Relaxed surfaces of EuHg7Zn8Se8S8 (R3m)

Miller indices refer to the conventional cell with roughly a = 8.1 Å, c = 40.4 Å. A slab's termination, or an adsorbate's site, needn't be the most stable one. Unless it was free, the lattice is the bulk crystal's, which may come from another functional.

A (11-20) slab (3 Eu, 21 Hg, 24 S, 24 Se and 24 Zn atoms, net moment 20.7 μB), relaxed in r2SCAN with the first 32 atoms held:
96
Lattice="14.2145 0 0 4.7382 13.5928 0 0 0 25.818" pbc="T T F"
S 8.349 1.087 11.833
Zn 8.304 3.4 11.912
Se 5.922 4.144 11.932
Se 13.029 4.144 11.934
Hg 5.923 6.806 11.934
Hg 13.031 6.806 11.932
S 3.545 7.751 11.947
S 10.653 7.751 11.919
Zn 3.544 10.059 11.95
Zn 10.651 10.059 11.916
Se 8.295 10.915 11.927
Se 15.402 10.915 11.939
Hg 8.294 13.58 11.929
Hg 15.401 13.58 11.937
S 1.242 1.087 12.032
Zn 1.197 3.4 11.954
S 11.845 1.005 13.985
S 4.623 1.087 13.985
Zn 11.845 3.343 13.985
Zn 4.714 3.4 13.985
Se 9.478 4.144 13.985
Se 2.369 4.186 13.985
Hg 2.369 6.799 13.985
Hg 9.475 6.806 13.985
S 7.107 7.799 13.985
S 14.231 7.751 13.985
Zn 7.107 10.122 13.985
Zn 14.234 10.059 13.985
Se 11.845 10.678 13.985
Se 4.732 10.915 13.985
Hg 4.734 13.58 13.985
Eu 11.845 13.559 13.985
S 1.318 1.242 7.416
S 8.221 1.043 7.596
S 3.462 7.737 7.59
S 10.627 7.885 7.624
Se 5.896 4.049 7.795
Se 13.039 4.099 7.806
Se 15.363 10.839 7.794
Se 8.28 10.893 7.812
Hg 12.655 6.596 8.234
Hg 14.978 13.34 8.219
Hg 7.953 13.424 8.151
Zn 15.24 3.277 8.327
Hg 5.546 6.556 8.252
Zn 8.041 3.155 8.398
Zn 17.471 9.836 8.38
Zn 10.421 9.989 8.42
Eu 0.077 0.122 9.674
Hg 7.122 0.14 9.704
Hg 9.518 6.93 9.706
S 11.727 1.069 9.839
Zn 11.867 3.389 9.848
Hg 16.599 6.929 9.755
Zn 7.157 10.087 9.844
S 4.734 1.011 9.879
Zn 4.785 3.341 9.855
Se 9.528 4.251 9.924
S 7.115 7.769 9.855
S 14.205 7.813 9.877
Zn 14.244 10.136 9.861
Se 4.776 10.807 9.943
Se 2.451 4.239 9.985
Se 11.906 11.025 9.986
S 1.16 1.053 16
Zn 1.209 3.37 16.011
Se 5.973 4.204 15.971
Se 13.064 4.216 15.962
S 3.543 7.834 16.042
Se 8.339 10.963 15.974
Se 15.452 11.014 15.954
Hg 3.518 0.063 16.092
Zn 8.346 3.348 16.1
S 10.626 7.75 16.082
Zn 10.679 10.064 16.085
Zn 3.596 10.184 16.106
S 8.397 1.027 16.199
Hg 5.928 6.925 16.169
Hg 13.035 6.915 16.161
Hg 10.882 0.118 16.27
Zn 4.447 3.136 17.482
Zn 11.556 3.203 17.549
Zn 6.801 9.917 17.53
Zn 13.945 9.965 17.495
Hg 16.211 6.603 17.635
Hg 9.067 6.567 17.704
Hg 11.456 13.385 17.663
Se 2.313 4.069 18.096
Se 4.749 10.943 18.096
Se 11.8 10.864 18.114
S 4.602 1.007 18.248
Se 9.428 4.089 18.168
S 11.882 1.122 18.338
S 7.023 7.808 18.297
S 14.149 7.843 18.264
Eu 0.289 0.23 18.466

A (11-20) slab (3 Eu, 21 Hg, 24 S, 24 Se and 24 Zn atoms, net moment 20.8 μB), relaxed in r2SCAN with the first 48 atoms held:
96
Lattice="14.2145 0 0 4.7382 13.5928 0 0 0 27.8037" pbc="T T F"
S 1.242 1.087 11.751
Zn 1.197 3.4 11.829
Se 13.029 4.144 11.849
Hg 5.923 6.806 11.849
S 3.545 7.751 11.836
Zn 3.544 10.059 11.833
Se 15.402 10.915 11.845
Hg 15.401 13.58 11.846
S 8.349 1.087 11.95
Zn 8.304 3.4 11.871
Se 5.922 4.144 11.851
Hg 13.031 6.806 11.852
S 10.653 7.751 11.864
Zn 10.651 10.059 11.867
Se 8.295 10.915 11.856
Hg 8.294 13.58 11.854
S 4.738 1.005 13.902
S 11.73 1.087 13.902
Zn 4.738 3.343 13.902
Zn 11.821 3.4 13.902
Se 2.371 4.144 13.902
Se 9.476 4.186 13.902
Hg 9.476 6.799 13.902
Hg 16.582 6.806 13.902
S 7.124 7.751 13.902
S 14.214 7.799 13.902
Zn 7.127 10.059 13.902
Zn 14.214 10.122 13.902
Se 4.738 10.678 13.902
Se 11.839 10.915 13.902
Eu 4.738 13.559 13.902
Hg 11.841 13.58 13.902
S 8.349 1.087 15.854
Zn 8.304 3.4 15.933
S 10.653 7.751 15.939
Zn 10.651 10.059 15.937
Se 8.295 10.915 15.948
Hg 8.294 13.58 15.95
Zn 1.197 3.4 15.974
Se 5.922 4.144 15.952
Se 13.029 4.144 15.955
Hg 5.923 6.806 15.955
Hg 13.031 6.806 15.952
S 3.545 7.751 15.968
Zn 3.544 10.059 15.97
Se 15.402 10.915 15.959
Hg 15.401 13.58 15.957
S 1.242 1.087 16.053
S 1.062 0.952 7.743
S 10.401 7.834 7.717
Se 12.91 3.868 7.816
Se 8.255 10.848 7.872
Hg 12.121 6.22 8.025
Hg 7.843 13.322 8.363
Zn 15.056 3.038 8.491
Zn 10.365 9.938 8.529
Eu 7.923 0.726 9.326
S 14.018 7.799 9.531
S 11.491 0.869 9.622
Hg 18.57 13.382 9.578
S 5.008 1.002 9.665
S 6.852 7.739 9.708
Se 9.339 4.008 9.755
Se 2.412 4.273 9.822
Hg 9.088 6.677 9.758
Se 4.636 10.824 9.806
Zn 11.671 3.176 9.875
Zn 6.977 10.044 9.856
Se 11.886 11.193 9.901
Hg 16.149 6.94 10.233
Zn 4.454 3.064 10.285
Zn 13.848 9.91 10.308
Zn 4.454 3.064 17.519
Zn 13.848 9.91 17.495
Hg 16.149 6.94 17.571
Zn 11.671 3.176 17.929
Zn 6.977 10.044 17.947
Se 11.886 11.193 17.903
Se 9.339 4.008 18.049
Se 2.412 4.273 17.982
Hg 9.088 6.677 18.046
Se 4.636 10.824 17.997
S 5.008 1.002 18.139
S 6.852 7.739 18.095
S 11.491 0.869 18.182
Hg 18.57 13.382 18.225
S 14.018 7.799 18.273
Eu 7.923 0.726 18.477
Zn 15.056 3.038 19.313
Zn 10.365 9.938 19.274
Hg 7.843 13.322 19.441
Hg 12.121 6.22 19.779
Se 8.255 10.848 19.932
Se 12.91 3.868 19.988
S 1.062 0.952 20.061
S 10.401 7.834 20.087

A (01-18) slab (3 Eu, 21 Hg, 24 S, 24 Se and 24 Zn atoms, net moment 20.7 μB), relaxed in r2SCAN with the first 32 atoms held:
96
Lattice="8.2067 0 0 0 23.3231 0 0 0 26.1966" pbc="T T F"
Zn 0 0.103 11.872
Zn 4.103 0.124 11.935
Se 2.046 1.551 11.887
Se 6.161 1.551 11.887
Zn 4.103 11.795 11.948
Se 2.053 13.224 11.91
Se 6.154 13.224 11.91
Hg 0 5.986 11.986
Eu 4.103 5.977 11.967
Zn 0 11.809 12.009
Hg 0 17.663 12.003
Hg 4.103 17.66 11.996
S 2.066 19.171 12.084
S 6.141 19.171 12.084
S 1.952 7.639 12.153
S 6.255 7.639 12.153
Se 0 21.846 13.767
Se 4.103 10.338 13.979
Se 0 10.362 14.015
Zn 2.068 20.515 13.96
Zn 6.138 20.515 13.96
Se 4.103 21.979 13.964
Hg 2.048 3.104 14.053
Hg 6.159 3.104 14.053
Zn 2.031 8.951 14.059
Zn 6.176 8.951 14.059
Hg 2.05 14.777 14.072
Hg 6.156 14.777 14.072
S 4.103 16.303 14.141
S 0 4.658 14.191
S 0 16.318 14.189
S 4.103 4.612 14.324
Eu 0 11.279 7.607
S 2.025 1.815 7.744
S 6.182 1.815 7.744
Se 2.07 18.929 7.734
Se 6.137 18.929 7.734
Se 2.017 7.504 7.802
Se 6.19 7.504 7.802
S 1.804 13.409 7.827
S 6.403 13.409 7.827
Hg 4.103 12.943 7.888
Zn 4.103 6.394 8.292
Hg 0 0.55 8.353
Hg 4.103 0.633 8.372
Zn 4.103 17.832 8.432
Zn 0 17.897 8.396
Zn 0 6.364 8.455
Se 4.103 4.342 9.564
Zn 2.045 2.957 9.752
Zn 6.161 2.957 9.752
Zn 1.982 14.572 9.845
Zn 6.225 14.572 9.845
Se 0 4.403 9.86
S 4.103 10.665 9.911
Se 4.103 15.94 9.899
Se 0 16.04 9.913
Hg 2.074 20.49 9.851
Hg 6.133 20.49 9.851
Hg 2.178 9.059 10.038
Hg 6.029 9.059 10.038
S 0 22.038 9.994
S 4.103 22.088 10.035
S 0 10.435 10.169
Se 2.059 19.032 15.931
Se 6.148 19.032 15.931
Se 2.05 7.402 15.986
Se 6.156 7.402 15.986
Zn 0 6 16.129
Zn 0 17.639 16.11
Zn 4.103 17.615 16.075
Zn 4.103 6.013 16.215
S 2.053 13.359 16.22
S 6.154 13.359 16.22
Hg 4.103 0.079 16.315
S 2.119 1.765 16.275
S 6.088 1.765 16.275
Hg 0 11.795 16.326
Hg 4.103 11.793 16.31
Eu 0 23.318 16.378
Zn 2.05 15.208 17.546
Zn 6.157 15.208 17.546
Zn 2.101 3.616 17.601
Zn 6.106 3.616 17.601
Hg 2.042 9.287 17.787
Hg 6.165 9.287 17.787
Hg 2.034 20.794 17.855
Hg 6.173 20.794 17.855
Se 0 16.321 18.149
Se 4.103 16.325 18.129
Se 0 4.673 18.161
Se 4.103 4.749 18.287
S 0 10.48 18.501
S 4.103 10.469 18.474
S 4.103 22.044 18.451
S 0 21.822 18.78

A (01-15) slab (2 Eu, 14 Hg, 16 S, 16 Se and 16 Zn atoms, net moment 13.7 μB), relaxed in r2SCAN with the first 32 atoms held:
64
Lattice="8.2067 0 0 4.1034 18.0299 0 0 0 25.1344" pbc="T T F"
S 2.038 3.504 10.427
S 6.169 3.504 10.427
S 4.103 12.562 10.455
S 8.207 12.548 10.595
Hg 4.103 2.017 10.695
Hg 8.207 2.013 10.689
Hg 6.151 11.018 10.677
Hg 10.262 11.018 10.677
Se 4.103 6.494 11.451
Se 8.207 6.668 11.612
Se 6.154 15.706 11.624
Se 10.26 15.706 11.624
Zn 2.035 5.242 11.945
Zn 6.172 5.242 11.945
Zn 4.103 14.324 11.99
Zn 8.207 14.352 12.046
S 4.103 1.211 13.132
S 8.207 1.185 13.088
S 6.255 10.327 13.144
S 10.159 10.327 13.144
Eu 4.103 8.666 13.344
Hg 8.207 8.679 13.361
Hg 6.156 17.714 13.372
Hg 10.257 17.714 13.372
Se 2.046 4.34 14.284
Se 6.161 4.34 14.284
Se 4.103 13.373 14.301
Se 8.207 13.404 14.33
Zn 8.207 2.927 14.602
Zn 4.103 2.962 14.658
Zn 6.176 12.041 14.698
Zn 10.238 12.041 14.698
S 4.103 6.123 7.532
S 8.207 6.104 7.661
S 6.394 14.966 7.834
S 10.02 14.966 7.834
Eu 8.207 12.905 7.919
Hg 4.103 14.525 8.02
Hg 2.089 5.085 8.455
Hg 6.118 5.085 8.455
Se 4.103 0.143 8.921
Se 6.172 9.144 8.903
Se 10.241 9.144 8.903
Se 8.207 0.017 8.985
Zn 4.103 7.824 9.136
Zn 8.207 7.833 9.216
Zn 6.22 16.84 9.279
Zn 10.193 16.84 9.279
Hg 2.03 6.527 15.589
Hg 6.177 6.527 15.589
Hg 4.103 15.561 15.571
Hg 8.207 15.603 15.588
S 4.103 7.879 16.14
S 8.207 7.895 16.103
S 6.145 16.927 16.064
S 10.268 16.927 16.064
Zn 2.05 1.078 16.719
Zn 6.157 1.078 16.719
Zn 8.207 10.084 16.748
Zn 4.103 10.085 16.78
Se 4.103 2.263 17.015
Se 8.207 2.274 16.981
Se 6.158 11.282 17.042
Se 10.255 11.282 17.042

A (11-23) slab (3 Eu, 21 Hg, 24 S, 24 Se and 24 Zn atoms, net moment 20.7 μB), relaxed in r2SCAN with the first 32 atoms held:
96
Lattice="14.2145 0 0 -2.3691 14.1987 0 0 0 26.4979" pbc="T T F"
Hg 2.369 2.951 11.666
Hg 9.475 2.958 11.669
Hg 1.187 10.035 11.666
Hg 8.294 10.037 11.658
S 0.016 3.863 11.942
S -1.127 11.117 11.884
S 7.107 3.909 11.956
S 5.98 11.06 12.075
Zn 0.019 6.072 12.609
Zn 7.107 6.132 12.627
Zn -1.172 13.309 12.628
Zn 5.935 13.297 12.668
Se 11.845 6.665 12.787
Se 4.732 6.892 12.856
Se 3.553 14.015 12.864
Se 10.66 14.015 12.862
Hg 5.923 2.366 13.631
Hg 13.031 2.365 13.634
Hg 4.734 9.443 13.626
Eu 11.845 9.423 13.62
S 3.545 3.274 13.892
S 10.653 3.266 13.919
S 2.369 10.418 13.92
S 9.361 10.496 13.944
Zn 3.544 5.484 14.557
Zn 10.651 5.474 14.589
Zn 2.369 12.655 14.596
Zn 9.452 12.71 14.612
Se 1.188 6.3 14.815
Se 8.295 6.297 14.826
Se 0.001 13.422 14.827
Se 7.107 13.463 14.84
S 5.964 12.535 7.527
S 6.914 5.027 7.693
S -1.399 12.181 7.744
S -0.192 5.076 7.754
Hg 9.043 4.645 8.513
Hg 8.029 12.041 8.49
Hg 1.952 4.73 8.581
Hg 0.744 11.861 8.561
Se 4.508 7.81 8.692
Se 5.767 0.949 8.78
Se 12.855 0.893 8.762
Se 11.674 7.985 8.772
Zn 6.614 6.846 9.06
Zn -0.449 6.907 9.104
Zn -1.647 14.009 9.102
Zn 5.541 14.187 9.055
Eu 5.069 10.536 9.483
Hg 13.3 3.249 9.693
Hg 6.155 3.319 9.694
Hg 12.092 10.336 9.688
S 10.849 4.441 9.953
S 3.738 4.458 10.048
S 9.712 11.625 10.047
S 2.569 11.673 9.985
Zn 10.698 6.714 10.666
Zn 3.629 6.771 10.708
Zn 9.554 13.929 10.719
Zn 2.446 13.962 10.717
Se 2.347 0.399 10.811
Se 1.154 7.466 10.822
Se 8.251 7.457 10.789
Se 9.471 0.399 10.863
Hg 8.291 8.806 15.566
Hg 2.227 1.711 15.784
Hg 9.358 1.75 15.817
S 5.942 9.749 15.79
S -0.139 2.647 15.945
S 6.996 2.691 15.908
S -0.807 9.634 15.898
Zn -0.026 4.964 16.404
Zn 6.025 11.961 16.561
Zn 6.998 4.907 16.676
Se 4.758 5.921 16.671
Se 11.841 5.852 16.692
Zn -0.686 11.79 16.68
Se 3.639 12.753 16.691
Se 10.661 12.838 16.761
Hg 11.535 8.683 17.06
Hg 5.375 0.997 17.165
Hg 12.323 1.097 17.235
Zn 3.32 4.35 17.73
Zn 10.121 4.616 17.888
Zn 9.021 11.445 17.88
S 3.398 2.123 18.015
S 9.354 9.164 17.965
S 10.389 2.317 18.068
Zn 2.201 11.246 18.199
Eu 6.283 8.602 18.311
Hg 2.198 7.516 18.451
Se 1.215 5.244 18.564
Se 8.104 5.556 18.657
S 3.481 9.46 18.757
Se 6.882 11.711 18.779
Se 0.216 12.268 18.757
